Relaxed structures: Pnma ScAlO3(110) on Imm2 SrSi6N8(100)

1 cell of ScAlO3(110) on 1 of SrSi6N8(100), with [001] along [001]; the film is strained by +4.4% and −2.4% in the plane and +0.0% along its normal. The learned potential PET-MAD placed the film on the substrate, for up to three pairs of terminations. DFT then relaxed up to 6 Å on each side of the interface, with the rest of the substrate held and the rest of the film rigid, and the same atoms of each slab alone.

The interface (18 Al, 40 N, 54 O, 18 Sc, 30 Si and 5 Sr atoms), relaxed in r2SCAN+rVV10:
165
Lattice="4.8067 0 0 0 9.2684 0 0 0 53.76" pbc="T T F"
N 0.351 4.637 7.277
N 3.149 2.546 8.096
Si 4.588 3.321 8.07
Si 4.583 5.946 8.076
N 3.149 6.727 8.096
Si 2.374 3.364 9.372
Si 2.373 5.908 9.371
N 0.699 2.849 9.458
N 0.699 6.42 9.462
Sr 4.745 9.264 9.735
N 3.056 2.812 10.915
N 3.057 6.452 10.918
Si 4.763 3.138 11.064
Si 4.765 6.125 11.066
N 2.616 9.266 11.096
N 0.305 4.631 11.72
Si 2.351 1.507 11.811
Si 2.351 7.758 11.811
N 0.641 1.814 11.968
N 0.641 7.451 11.971
Si 4.715 1.177 13.406
N 3.054 1.702 13.406
Sr 2.403 4.634 13.406
N 3.054 7.567 13.406
Si 4.715 8.091 13.406
N 0.646 1.829 14.837
N 0.646 7.439 14.837
Si 2.349 1.487 15.006
N 0.268 4.634 15.043
Si 2.349 7.781 15.006
N 2.671 0 15.7
Si 4.753 3.147 15.738
Si 4.753 6.121 15.738
N 3.05 2.805 15.906
N 3.05 6.463 15.906
Sr 0 0 17.337
N 0.65 2.933 17.337
Si 2.312 3.457 17.337
Si 2.312 5.812 17.337
N 0.65 6.336 17.337
N 3.05 2.805 18.769
N 3.05 6.463 18.769
Si 4.753 3.147 18.937
Si 4.753 6.121 18.937
N 2.671 0 18.975
N 0.268 4.634 19.632
Si 2.349 1.487 19.669
Si 2.349 7.781 19.669
N 0.646 1.829 19.838
N 0.646 7.439 19.838
Si 4.715 1.177 21.269
N 3.054 1.702 21.269
Sr 2.403 4.634 21.269
N 3.054 7.567 21.269
Si 4.715 8.091 21.269
N 0.673 1.854 22.658
N 0.62 7.456 22.718
Si 2.362 1.514 22.87
N 0.241 4.668 22.877
Si 2.329 7.76 22.882
N 2.59 0.003 23.578
Si 0.002 3.173 23.579
Si 4.724 6.131 23.628
N 3.136 2.748 23.812
N 3.026 6.486 23.829
Sr 4.721 0.156 24.88
N 0.77 2.869 25.109
N 0.617 6.324 25.226
Si 2.437 3.397 25.301
Si 2.29 5.756 25.271
N 3.236 2.849 26.728
Si 0.097 3.071 26.686
Si 4.679 5.955 26.776
N 3.003 6.316 26.752
O 3.751 9.232 27.117
N 0.726 4.523 27.339
O 0.855 1.74 27.439
Sc 2.05 8.655 27.76
O 0.584 6.988 27.863
Al 1.959 5.772 28.396
Al 4.356 1.033 28.453
Sc 2.04 2.965 28.916
O 3.187 4.697 29.048
O 2.574 7.506 29.304
O 2.796 0.954 29.395
O 0.471 9.095 29.426
O 0.042 2.59 29.629
Sc 4.505 7.146 29.847
O 0.866 5.362 29.966
Al 4.235 4.24 30.469
Al 1.899 8.934 30.56
O 2.772 3.199 31.057
Sc 4.144 1.463 31.284
O 3.668 5.985 31.409
O 0.978 7.584 31.55
O 3.385 8.727 31.613
O 1.288 1.03 31.757
Sc 1.727 5.585 31.872
O 0.369 3.712 32.064
Al 1.868 2.718 32.613
Al 4.27 7.354 32.645
O 3.356 1.726 33.192
Sc 2.003 9.113 33.374
O 2.456 4.407 33.502
O 0.382 6.011 33.65
O 2.784 7.136 33.722
O 0.052 8.741 33.87
Sc 4.405 4.034 34
O 0.952 2.152 34.181
Al 4.276 1.138 34.742
Al 1.871 5.774 34.742
O 2.792 0.122 35.304
Sc 4.143 7.508 35.484
O 3.69 2.804 35.613
O 0.956 4.408 35.759
O 3.36 5.533 35.836
O 1.288 7.14 35.982
Sc 1.741 2.433 36.111
O 0.39 0.553 36.293
Al 4.274 4.169 36.853
Al 1.872 8.805 36.854
O 3.356 7.789 37.415
Sc 2.003 5.907 37.597
O 2.456 1.201 37.725
O 0.382 2.806 37.873
O 2.784 3.93 37.945
O 0.052 5.535 38.093
Sc 4.405 0.828 38.222
O 0.952 8.215 38.404
Al 1.871 2.568 38.965
Al 4.276 7.2 38.965
O 2.792 6.184 39.527
Sc 4.143 4.302 39.707
O 3.69 8.867 39.835
O 0.956 1.202 39.982
O 3.36 2.327 40.059
O 1.288 3.934 40.205
Sc 1.741 8.496 40.334
O 0.39 6.615 40.516
Al 4.287 0.989 41.108
Al 1.882 5.623 41.078
O 3.389 4.623 41.644
Sc 2.039 2.779 41.81
O 2.447 7.295 41.948
O 0.364 8.879 42.019
O 2.763 0.796 42.198
O 0.11 2.387 42.399
Sc 4.396 6.891 42.394
O 0.997 5.075 42.63
Al 1.775 8.697 43.138
Al 4.374 4.059 43.258
O 2.889 3.041 43.779
Sc 3.942 1.134 44.07
O 3.749 5.684 44.1
O 0.817 7.357 44.125
O 3.215 8.496 44.235
O 1.063 0.795 44.406
Sc 1.781 5.537 44.591
O 0.628 3.728 44.911
Al 1.75 2.387 45.007
Al 4.072 7.248 45.252
O 2.902 1.425 45.909
Sc 1.814 8.695 46.037
O 2.533 6.751 46.067
O 0.035 8.229 46.493

The strained slab of Pnma ScAlO3(110) alone (18 Al, 54 O and 18 Sc atoms), relaxed in r2SCAN+rVV10:
90
Lattice="4.8067 0 0 0 9.2684 0 0 0 33.6" pbc="T T F"
O 3.705 0.115 7.167
O 1.204 1.599 7.6
Sc 1.921 8.931 7.606
O 0.838 6.929 7.757
Al 4.469 1.102 8.402
Al 1.989 5.973 8.652
O 3.113 4.637 8.752
Sc 1.958 2.822 9.058
O 2.676 7.566 9.254
O 0.522 9.127 9.426
O 2.921 0.998 9.531
O 4.795 2.67 9.556
Sc 4.601 7.218 9.588
O 0.854 5.31 9.882
Al 4.17 4.295 10.393
Al 1.966 8.923 10.512
O 2.738 3.281 11.026
Sc 4.15 1.465 11.258
O 3.632 5.965 11.254
O 0.979 7.555 11.461
O 3.377 8.74 11.633
O 1.293 1.058 11.708
Sc 1.704 5.572 11.847
O 0.347 3.724 12.012
Al 4.258 7.359 12.546
Al 1.856 2.727 12.577
O 3.35 1.734 13.14
Sc 1.996 9.121 13.322
O 2.449 4.415 13.45
O 0.376 6.019 13.598
O 2.778 7.144 13.671
O 0.046 8.749 13.818
Sc 4.399 4.042 13.948
O 0.946 2.16 14.129
Al 4.269 1.146 14.69
Al 1.864 5.781 14.69
O 2.786 0.13 15.252
Sc 4.136 7.516 15.432
O 3.684 2.812 15.561
O 0.949 4.415 15.707
O 3.353 5.541 15.784
O 1.281 7.148 15.93
Sc 1.734 2.441 16.059
O 0.384 0.56 16.241
Al 4.268 4.177 16.801
Al 1.865 8.813 16.802
O 3.35 7.796 17.363
Sc 1.996 5.915 17.545
O 2.449 1.209 17.673
O 0.376 2.813 17.821
O 2.778 3.938 17.893
O 0.046 5.543 18.041
Sc 4.399 0.836 18.17
O 0.946 8.223 18.352
Al 1.864 2.575 18.913
Al 4.269 7.208 18.913
O 2.786 6.192 19.475
Sc 4.136 4.31 19.655
O 3.684 8.874 19.783
O 0.949 1.21 19.93
O 3.353 2.335 20.007
O 1.281 3.942 20.153
Sc 1.734 8.504 20.282
O 0.384 6.623 20.464
Al 1.875 5.631 21.026
Al 4.28 0.997 21.056
O 3.382 4.631 21.592
Sc 2.032 2.786 21.758
O 2.44 7.303 21.896
O 0.357 8.886 21.968
O 2.756 0.804 22.146
O 0.103 2.395 22.347
Sc 4.39 6.899 22.342
O 0.99 5.082 22.578
Al 1.768 8.705 23.086
Al 4.368 4.066 23.206
O 2.882 3.049 23.727
Sc 3.936 1.142 24.018
O 3.743 5.692 24.049
O 0.811 7.365 24.073
O 3.208 8.504 24.183
O 1.057 0.802 24.354
Sc 1.774 5.545 24.539
O 0.622 3.736 24.859
Al 1.743 2.395 24.955
Al 4.066 7.255 25.2
O 2.895 1.433 25.857
O 2.526 6.759 26.015
Sc 1.807 8.703 25.985
O 0.028 8.237 26.441

The interface (18 Al, 40 N, 54 O, 18 Sc, 30 Si and 5 Sr atoms), relaxed in r2SCAN+rVV10:
165
Lattice="4.8067 0 0 0 9.2684 0 0 0 53.76" pbc="T T F"
N 0.351 4.637 7.224
N 3.149 2.546 8.043
Si 4.588 3.321 8.017
Si 4.583 5.946 8.023
N 3.149 6.727 8.043
Si 2.374 3.364 9.319
Si 2.373 5.908 9.319
N 0.699 2.849 9.405
N 0.699 6.42 9.409
Sr 4.745 9.264 9.682
N 3.056 2.812 10.863
N 3.057 6.452 10.866
Si 4.763 3.138 11.011
Si 4.765 6.125 11.014
N 2.616 9.266 11.043
N 0.305 4.631 11.668
Si 2.351 1.507 11.759
Si 2.351 7.758 11.759
N 0.641 1.814 11.915
N 0.641 7.451 11.918
Si 4.715 1.177 13.353
N 3.054 1.702 13.353
Sr 2.403 4.634 13.353
N 3.054 7.567 13.353
Si 4.715 8.091 13.353
N 0.646 1.829 14.785
N 0.646 7.439 14.785
Si 2.349 1.487 14.953
N 0.268 4.634 14.991
Si 2.349 7.781 14.953
N 2.671 0 15.647
Si 4.753 3.147 15.685
Si 4.753 6.121 15.685
N 3.05 2.805 15.854
N 3.05 6.463 15.854
Sr 0 0 17.285
N 0.65 2.933 17.285
Si 2.312 3.457 17.285
Si 2.312 5.812 17.285
N 0.65 6.336 17.285
N 3.05 2.805 18.716
N 3.05 6.463 18.716
N 2.671 0 18.922
Si 4.753 3.147 18.885
Si 4.753 6.121 18.885
Si 2.349 1.487 19.617
N 0.268 4.634 19.579
Si 2.349 7.781 19.617
N 0.646 1.829 19.785
N 0.646 7.439 19.785
Si 4.715 1.177 21.217
N 3.054 1.702 21.217
Sr 2.403 4.634 21.217
N 3.054 7.567 21.217
Si 4.715 8.091 21.217
N 0.667 1.809 22.648
N 0.632 7.423 22.618
Si 2.369 1.495 22.831
Si 2.334 7.727 22.822
N 0.287 4.607 22.899
N 2.598 9.24 23.525
Si 0.011 3.117 23.609
Si 4.742 6.111 23.551
N 3.043 6.447 23.743
N 3.134 2.717 23.793
Sr 4.71 0.026 24.799
N 0.654 6.478 25.08
N 0.778 2.783 25.177
Si 2.284 5.773 25.225
Si 2.427 3.38 25.285
Si 4.707 6.222 26.637
N 3.247 2.805 26.672
Si 0.079 3.275 26.709
N 3.037 6.326 26.678
N 0.667 4.79 27.145
O 0.73 7.286 27.615
O 3.954 0.17 27.773
Sc 1.102 0.064 28.04
O 0.594 2.313 27.96
Al 1.814 5.84 28.273
Al 3.639 1.985 28.587
O 2.295 1.024 29.336
O 3.179 3.652 29.405
O 2.965 6.425 29.58
Sc 3.685 8.334 29.574
O 0.73 5.285 29.767
Sc 1.245 3.235 29.937
O 0.842 8.334 29.854
O 4.681 1.48 30.206
Al 3.866 5.031 30.568
Al 1.395 0.521 30.899
Sc 1.54 6.736 31.352
O 2.835 8.694 31.351
O 1.977 2.167 31.629
O 4.752 3.761 31.702
O 2.411 4.883 31.824
O 4.408 6.552 31.889
Sc 3.944 1.843 32.124
O 0.425 9.246 32.332
Al 1.409 3.575 32.82
Al 3.787 8.174 32.864
O 2.307 7.193 33.39
Sc 3.66 5.312 33.571
O 3.207 0.606 33.7
O 0.474 2.21 33.847
O 2.879 3.334 33.92
O 0.804 4.939 34.067
Sc 1.258 0.233 34.197
O 4.711 7.619 34.379
Al 3.792 1.972 34.939
Al 1.387 6.604 34.94
O 2.871 5.588 35.501
Sc 1.52 3.706 35.681
O 1.973 8.271 35.81
O 4.708 0.606 35.957
O 2.304 1.731 36.033
O 4.376 3.338 36.179
Sc 3.922 7.9 36.308
O 0.466 6.019 36.49
Al 1.389 0.367 37.051
Al 3.791 5.003 37.051
O 2.307 3.987 37.612
Sc 3.66 2.106 37.794
O 3.207 6.668 37.922
O 2.879 0.128 38.142
O 0.474 8.272 38.07
O 0.804 1.733 38.29
Sc 1.258 6.295 38.42
O 4.711 4.413 38.601
Al 1.387 3.398 39.162
Al 3.792 8.034 39.162
O 2.871 2.382 39.724
Sc 1.52 0.5 39.904
O 1.973 5.065 40.033
O 4.708 6.668 40.179
O 2.304 7.794 40.256
O 4.376 0.132 40.402
Sc 3.922 4.694 40.531
O 0.466 2.813 40.713
Al 3.784 1.83 41.267
Al 1.376 6.441 41.324
O 2.326 0.809 41.771
Sc 3.662 8.149 41.968
O 3.186 3.499 42.14
O 0.418 5.12 42.317
O 2.849 6.231 42.448
O 0.801 7.851 42.509
Sc 1.243 3.204 42.559
O 4.77 1.321 42.79
Al 1.402 0.25 43.243
Al 3.781 4.965 43.565
O 2.913 8.635 43.827
O 2.091 1.962 44.217
Sc 1.497 6.696 44.302
O 4.687 3.523 44.406
O 2.229 4.697 44.582
Sc 4.032 1.552 44.704
O 4.373 6.42 44.712
O 0.5 9.052 44.834
Al 1.41 3.299 45.286
Al 3.723 8.025 45.318
O 2.162 7.459 46.069
O 3.501 0.331 46.358
Sc 1.542 0.234 46.507
O 0.969 2.171 46.536

The strained slab of Pnma ScAlO3(110) alone (18 Al, 54 O and 18 Sc atoms), relaxed in r2SCAN+rVV10:
90
Lattice="4.8067 0 0 0 9.2684 0 0 0 32" pbc="T T F"
O 1.768 7.861 6.514
Sc 1.228 0.526 6.556
O 4.074 0.426 6.702
O 0.612 2.564 7.001
Al 3.857 2 7.739
Al 1.366 6.73 7.765
O 2.278 0.975 8.235
O 3.213 3.604 8.351
Sc 3.561 8.484 8.36
O 0.548 5.337 8.479
O 2.897 6.51 8.65
Sc 1.275 3.331 8.761
O 0.691 8.066 8.853
O 4.664 1.377 9.229
Al 3.801 5.066 9.492
Al 1.372 0.502 9.814
O 2.818 8.707 10.273
O 1.97 2.173 10.549
Sc 1.53 6.824 10.496
O 4.734 3.792 10.612
O 2.354 4.903 10.74
O 4.394 6.521 10.921
Sc 3.917 1.874 11.09
O 0.452 9.207 11.288
Al 1.399 3.579 11.735
Al 3.798 8.192 11.793
O 2.307 7.208 12.348
Sc 3.66 5.327 12.53
O 3.208 0.621 12.658
O 0.475 2.225 12.806
O 2.879 3.35 12.878
O 0.804 4.955 13.025
Sc 1.258 0.248 13.155
O 4.711 7.635 13.337
Al 3.793 1.988 13.898
Al 1.388 6.62 13.898
O 2.871 5.604 14.459
Sc 1.521 3.722 14.639
O 1.973 8.287 14.768
O 4.708 0.622 14.915
O 2.304 1.747 14.991
O 4.376 3.354 15.137
Sc 3.923 7.916 15.266
O 0.466 6.035 15.448
Al 1.389 0.383 16.009
Al 3.792 5.019 16.009
O 2.307 4.003 16.571
Sc 3.66 2.122 16.752
O 3.208 6.684 16.881
O 0.475 8.288 17.028
O 2.879 0.144 17.101
O 0.804 1.749 17.248
Sc 1.258 6.311 17.378
O 4.711 4.429 17.559
Al 1.388 3.414 18.12
Al 3.793 8.05 18.12
O 2.871 2.398 18.682
Sc 1.521 0.516 18.862
O 1.973 5.081 18.991
O 4.708 6.684 19.137
O 2.304 7.81 19.214
O 4.376 0.148 19.36
Sc 3.923 4.71 19.489
O 0.466 2.829 19.671
Al 3.785 1.846 20.226
Al 1.377 6.457 20.282
O 2.326 0.825 20.729
Sc 3.662 8.165 20.926
O 3.186 3.515 21.098
O 0.418 5.135 21.275
O 2.849 6.247 21.406
Sc 1.243 3.22 21.517
O 0.802 7.867 21.467
O 4.77 1.337 21.748
Al 1.403 0.265 22.201
Al 3.781 4.981 22.523
O 2.913 8.651 22.785
O 2.092 1.978 23.175
Sc 1.497 6.711 23.26
O 4.688 3.539 23.365
O 2.23 4.713 23.54
Sc 4.032 1.567 23.662
O 4.373 6.435 23.671
O 0.5 9.068 23.792
Al 1.41 3.315 24.244
Al 3.723 8.041 24.276
O 2.162 7.475 25.027
O 3.501 0.347 25.316
Sc 1.542 0.25 25.465
O 0.969 2.187 25.494
